Relaxed surfaces of Ga2MgSiP4 (Pmn21)

Miller indices refer to the conventional cell with roughly a = 7.8 Å, b = 6.7 Å, c = 6.3 Å. A slab's termination, or an adsorbate's site, needn't be the most stable one. Unless it was free, the lattice is the bulk crystal's, which may come from another functional.

A (110) slab (12 Ga, 6 Mg, 24 P and 6 Si atoms), relaxed in r2SCAN:
48
Lattice="6.3561 0 0 0 10.2604 0 0 0 28.5757" pbc="T T F"
P 0.563 2.447 7.074
Mg 2.991 2.1 7.479
P 3.982 10.095 7.496
Ga 6.13 0.468 7.964
P 0.781 5.849 8.299
Si 0.101 3.76 8.817
P 4.154 3.788 8.934
Ga 2.981 5.772 8.92
P 0.958 9.398 9.465
Si 3.225 9.539 9.497
Ga 0.046 7.283 10.026
P 4.026 7.486 10.011
P 0.834 3.035 10.824
Ga 3.211 2.877 10.945
P 3.89 0.611 11.224
Mg 0.073 0.667 11.305
P 0.713 6.645 12.255
Mg 3.241 6.617 12.27
Ga 0.049 4.375 12.587
P 4.028 4.256 12.685
Ga 3.221 10.211 13.416
P 0.85 10.095 13.541
Si 0.058 8.036 13.919
P 4.159 8.127 14.026
P 0.981 3.44 14.549
Si 3.236 3.53 14.656
P 4.028 1.471 15.034
Ga 0.043 1.356 15.16
P 0.85 7.31 15.89
Ga 3.227 7.192 15.988
Mg 0.063 4.949 16.306
P 3.891 4.922 16.32
Mg 3.251 0.639 17.271
P 0.712 0.696 17.352
Ga 0.033 8.69 17.631
P 4.012 8.531 17.752
Ga 3.224 4.283 18.55
P 0.848 4.08 18.565
Si 0.046 2.027 19.079
P 4.136 2.168 19.111
P 0.976 7.779 19.641
Ga 6.159 5.794 19.656
Si 3.279 7.807 19.759
P 3.959 5.718 20.277
Ga 2.952 0.839 20.611
P 0.804 1.472 21.08
Mg 6.169 9.467 21.096
P 3.741 9.119 21.501

A (010) slab (8 Ga, 4 Mg, 16 P and 4 Si atoms), relaxed in r2SCAN:
32
Lattice="6.3561 0 0 0 7.8262 0 0 0 25.393" pbc="T T F"
P 3.916 1.822 7.017
P 3.916 6.004 7.017
Ga 6.054 1.906 7.686
Ga 6.054 5.92 7.686
P 0.985 0 8
Si 3.293 0 8.131
Mg 3.293 3.913 8.264
P 0.736 3.913 8.409
P 3.891 0 10.338
Mg 0.074 0 10.433
Si 0.06 3.913 10.598
P 4.158 3.913 10.657
Ga 3.246 1.933 11.569
P 0.866 2.084 11.596
P 0.866 5.742 11.596
Ga 3.246 5.893 11.569
P 4.044 1.829 13.797
Ga 0.068 1.98 13.824
Ga 0.068 5.847 13.824
P 4.044 5.997 13.797
P 0.98 0 14.736
Si 3.238 0 14.795
Mg 3.252 3.913 14.96
P 0.713 3.913 15.055
P 3.914 0 16.984
Mg 0.115 0 17.129
Si 0.115 3.913 17.262
P 4.163 3.913 17.393
Ga 2.876 2.007 17.707
Ga 2.876 5.819 17.707
P 0.738 2.091 18.376
P 0.738 5.736 18.376

A (100) slab (8 Ga, 4 Mg, 16 P and 4 Si atoms), relaxed in r2SCAN with the first 16 atoms held:
32
Lattice="6.3561 0 0 0 6.6352 0 0 0 28.1484" pbc="T T F"
P 3.855 0.972 11.073
Mg 0.024 1.051 11.073
P 0.932 5.344 11.073
Si 3.19 5.446 11.073
P 3.984 4.416 12.897
Ga 3.18 2.201 13.01
Ga 0.002 4.434 13.049
P 0.806 2.219 13.162
Si 0.012 1.189 14.986
P 4.11 1.292 14.986
Mg 3.202 5.584 14.986
P 0.677 5.663 14.986
P 0.806 2.219 16.81
Ga 0.002 4.434 16.923
Ga 3.18 2.201 16.962
P 3.984 4.416 17.075
P 0.533 5.54 7.025
P 4.108 1.382 7.075
Mg 2.99 5.825 7.396
Si 6.106 0.822 7.644
P 0.835 2.237 8.924
Ga 3.227 2.17 9.105
Ga 6.341 4.449 9.069
P 3.962 4.414 9.238
P 3.864 0.96 18.903
P 0.928 5.382 18.889
Si 3.206 5.413 18.935
Mg 0.053 1.098 19.025
Ga 2.825 2.438 20.423
Ga 6.218 3.982 20.417
P 3.964 4.452 20.822
P 0.749 2.095 21.261

A (120) slab (16 Ga, 8 Mg, 32 P and 8 Si atoms), relaxed in r2SCAN:
64
Lattice="6.3561 0 0 0 17.0007 0 0 0 27.5514" pbc="T T F"
P 3.979 0.711 7.086
P 0.568 3.335 7.424
Ga 6.112 1.191 7.707
Mg 2.993 2.876 7.721
P 3.937 14.371 8.485
P 0.997 16.451 8.67
Si 3.298 16.477 8.804
Ga 6.073 14.587 9.136
Si 0.11 4.082 9.473
P 4.164 4.084 9.593
P 0.789 6.233 9.605
P 3.944 10.549 10.095
Ga 2.989 5.976 10.176
Mg 3.305 12.961 10.449
P 0.751 13.027 10.597
Ga 6.095 10.895 10.682
P 3.908 0.348 10.838
Mg 0.1 0.407 10.915
Ga 3.232 2.596 11.234
P 0.853 2.8 11.176
Ga 0.052 7.073 11.686
P 4.033 7.308 11.722
P 0.978 9.27 11.761
Si 3.246 9.426 11.866
Si 0.067 13.868 12.616
P 4.163 13.888 12.65
Ga 3.255 16.069 12.732
P 0.874 15.943 12.813
P 4.044 3.425 13.301
Ga 0.074 3.542 13.267
P 0.712 5.818 13.629
Mg 3.252 5.815 13.608
Mg 0.074 10.172 13.943
P 3.891 10.17 13.922
Ga 3.252 12.445 14.285
P 0.866 12.562 14.25
P 4.053 0.044 14.739
Ga 0.077 16.919 14.82
P 0.985 2.099 14.901
Si 3.245 2.119 14.935
Si 0.067 6.562 15.685
P 4.156 6.718 15.791
P 0.855 8.68 15.83
Ga 3.23 8.915 15.865
Ga 0.054 13.392 16.318
P 4.032 13.187 16.375
Mg 3.278 15.58 16.636
P 0.73 15.639 16.713
Ga 2.917 5.093 16.87
P 3.929 2.961 16.954
Mg 0.127 3.026 17.103
Ga 6.167 10.012 17.375
P 0.766 5.439 17.457
P 3.967 9.755 17.947
P 0.986 11.904 17.958
Si 3.288 11.905 18.079
Ga 2.895 1.401 18.416
Si 0.12 16.511 18.747
P 4.175 16.538 18.881
P 0.759 1.617 19.066
Mg 6.171 13.112 19.83
Ga 2.934 14.797 19.845
P 3.746 12.653 20.128
P 0.801 15.277 20.466

A (110) slab with H added as an adsorbate (8 Ga, 1 H, 4 Mg, 16 P and 4 Si atoms, net moment 1 μB), relaxed in r2SCAN with the first 16 atoms held:
33
Lattice="6.3561 0 0 0 10.2604 0 0 0 23.5146" pbc="T T F"
P 0.586 2.452 5.827
Mg 3.012 2.1 6.227
P 4.003 10.096 6.255
Ga 6.153 0.47 6.703
P 0.8 5.843 7.056
Si 0.121 3.755 7.577
P 4.175 3.787 7.675
Ga 3 5.769 7.678
P 0.986 9.378 8.177
Si 3.249 9.545 8.26
Ga 0.067 7.275 8.787
P 4.048 7.489 8.761
P 0.855 3.025 9.585
Ga 3.238 2.876 9.688
Mg 0.095 0.637 9.998
P 3.907 0.611 9.998
P 0.736 6.649 10.996
Mg 3.272 6.625 11.038
Ga 0.042 4.39 11.327
P 4.026 4.247 11.437
Ga 3.277 10.253 12.224
P 0.894 10.069 12.269
Si 0.016 8.031 12.628
P 4.149 8.143 12.809
Ga 6.166 1.529 13.323
P 0.997 3.508 13.34
Si 3.304 3.538 13.46
P 3.975 1.434 13.954
P 0.907 7.26 14.558
Ga 3.314 7.089 14.799
Mg 6.132 5.044 14.896
P 3.719 4.798 15.243
H 0.458 8.308 15.395

A (110) slab with H added as an adsorbate (8 Ga, 1 H, 4 Mg, 16 P and 4 Si atoms, net moment 1 μB), relaxed in r2SCAN with the first 16 atoms held:
33
Lattice="6.3561 0 0 0 10.2604 0 0 0 23.5146" pbc="T T F"
P 0.586 2.452 5.827
Mg 3.012 2.1 6.227
P 4.003 10.096 6.255
Ga 6.153 0.47 6.703
P 0.8 5.843 7.056
Si 0.121 3.755 7.577
P 4.175 3.787 7.675
Ga 3 5.769 7.678
P 0.986 9.378 8.177
Si 3.249 9.545 8.26
Ga 0.067 7.275 8.787
P 4.048 7.489 8.761
P 0.855 3.025 9.585
Ga 3.238 2.876 9.688
Mg 0.095 0.637 9.998
P 3.907 0.611 9.998
Mg 3.242 6.639 11.04
P 0.712 6.692 11.046
Ga 0.079 4.422 11.316
P 4.05 4.258 11.404
P 0.885 10.061 12.243
Ga 3.263 10.23 12.214
Si 0.052 8.032 12.803
P 4.148 8.141 12.796
Ga 6.183 1.495 13.338
Si 3.285 3.441 13.339
P 1.002 3.488 13.349
P 3.979 1.407 13.956
Mg 0.027 5.322 14.735
P 3.883 5.022 14.845
Ga 3.086 7.335 14.764
P 0.761 7.636 14.86
H 3.413 4.454 16.056

A (110) slab with H added as an adsorbate (8 Ga, 1 H, 4 Mg, 16 P and 4 Si atoms, net moment 1 μB), relaxed in r2SCAN with the first 16 atoms held:
33
Lattice="6.3561 0 0 0 10.2604 0 0 0 23.5146" pbc="T T F"
P 0.586 2.452 5.827
Mg 3.012 2.1 6.227
P 4.003 10.096 6.255
Ga 6.153 0.47 6.703
P 0.8 5.843 7.056
Si 0.121 3.755 7.577
P 4.175 3.787 7.675
Ga 3 5.769 7.678
P 0.986 9.378 8.177
Si 3.249 9.545 8.26
Ga 0.067 7.275 8.787
P 4.048 7.489 8.761
P 0.855 3.025 9.585
Ga 3.238 2.876 9.688
Mg 0.095 0.637 9.998
P 3.907 0.611 9.998
Mg 3.275 6.633 11.039
P 0.737 6.652 10.992
Ga 0.038 4.396 11.323
P 4.02 4.254 11.427
Ga 3.289 0.001 12.238
P 0.902 10.067 12.278
Si 0.043 8.021 12.658
P 4.162 8.138 12.809
Ga 6.159 1.523 13.329
P 0.976 3.51 13.339
Si 3.285 3.561 13.449
P 3.968 1.461 13.964
P 0.931 7.2 14.538
Ga 3.308 7.165 14.811
Mg 6.092 5.04 14.909
P 3.664 4.844 15.217
H 3.722 7.921 16.104

A (110) slab with H added as an adsorbate (8 Ga, 1 H, 4 Mg, 16 P and 4 Si atoms, net moment 1 μB), relaxed in r2SCAN with the first 16 atoms held:
33
Lattice="6.3561 0 0 0 10.2604 0 0 0 23.5146" pbc="T T F"
P 0.586 2.452 5.827
Mg 3.012 2.1 6.227
P 4.003 10.096 6.255
Ga 6.153 0.47 6.703
P 0.8 5.843 7.056
Si 0.121 3.755 7.577
P 4.175 3.787 7.675
Ga 3 5.769 7.678
P 0.986 9.378 8.177
Si 3.249 9.545 8.26
Ga 0.067 7.275 8.787
P 4.048 7.489 8.761
P 0.855 3.025 9.585
Ga 3.238 2.876 9.688
Mg 0.095 0.637 9.998
P 3.907 0.611 9.998
Mg 3.288 6.643 11.028
P 0.74 6.661 11.02
Ga 0.095 4.383 11.345
P 4.061 4.229 11.445
Ga 3.184 10.195 12.177
P 0.832 10.103 12.251
Si 0.125 8.024 12.752
P 4.201 8.167 12.849
P 0.989 3.482 13.337
Si 3.241 3.641 13.476
P 4.127 1.576 13.603
Ga 0.143 1.349 13.933
Ga 3.003 6.847 14.342
Mg 6.242 5.198 14.782
P 0.853 7.473 14.77
P 3.811 4.872 15.228
H 0.463 0.999 15.404

A (110) slab with H added as an adsorbate (8 Ga, 1 H, 4 Mg, 16 P and 4 Si atoms, net moment 1 μB), relaxed in r2SCAN with the first 16 atoms held:
33
Lattice="6.3561 0 0 0 10.2604 0 0 0 23.5146" pbc="T T F"
P 0.586 2.452 5.827
Mg 3.012 2.1 6.227
P 4.003 10.096 6.255
Ga 6.153 0.47 6.703
P 0.8 5.843 7.056
Si 0.121 3.755 7.577
P 4.175 3.787 7.675
Ga 3 5.769 7.678
P 0.986 9.378 8.177
Si 3.249 9.545 8.26
Ga 0.067 7.275 8.787
P 4.048 7.489 8.761
P 0.855 3.025 9.585
Ga 3.238 2.876 9.688
Mg 0.095 0.637 9.998
P 3.907 0.611 9.998
P 0.729 6.667 11.023
Mg 3.27 6.668 11.024
Ga 0.065 4.402 11.296
P 4.033 4.284 11.42
Ga 3.159 0.07 12.227
P 0.795 10.003 12.292
Si 6.301 7.861 12.799
P 4.098 8.23 12.838
Ga 6.143 1.532 13.324
P 0.98 3.53 13.343
Si 3.278 3.577 13.431
P 3.94 1.491 13.958
Mg 5.986 5.438 14.237
Ga 3.033 6.897 14.382
P 1.004 7.873 14.895
P 3.765 4.889 15.192
H 0.427 6.768 15.629

A (110) slab (8 Ga, 4 Mg, 16 P and 4 Si atoms), relaxed in r2SCAN with the first 16 atoms held:
32
Lattice="6.3561 0 0 0 10.2604 0 0 0 23.5146" pbc="T T F"
P 0.586 2.452 5.827
Mg 3.012 2.1 6.227
P 4.003 10.096 6.255
Ga 6.153 0.47 6.703
P 0.8 5.843 7.056
Si 0.121 3.755 7.577
P 4.175 3.787 7.675
Ga 3 5.769 7.678
P 0.986 9.378 8.177
Si 3.249 9.545 8.26
Ga 0.067 7.275 8.787
P 4.048 7.489 8.761
P 0.855 3.025 9.585
Ga 3.238 2.876 9.688
Mg 0.095 0.637 9.998
P 3.907 0.611 9.998
Mg 3.273 6.639 11.015
P 0.728 6.665 11.016
Ga 0.059 4.398 11.326
P 4.032 4.251 11.43
Ga 3.244 0 12.227
P 0.869 10.046 12.253
Si 0.07 7.99 12.753
P 4.163 8.157 12.838
Ga 6.177 1.506 13.334
P 0.995 3.488 13.339
Si 3.298 3.519 13.437
P 3.977 1.432 13.957
Ga 2.974 6.804 14.31
Mg 6.189 5.175 14.788
P 0.824 7.439 14.758
P 3.763 4.822 15.188
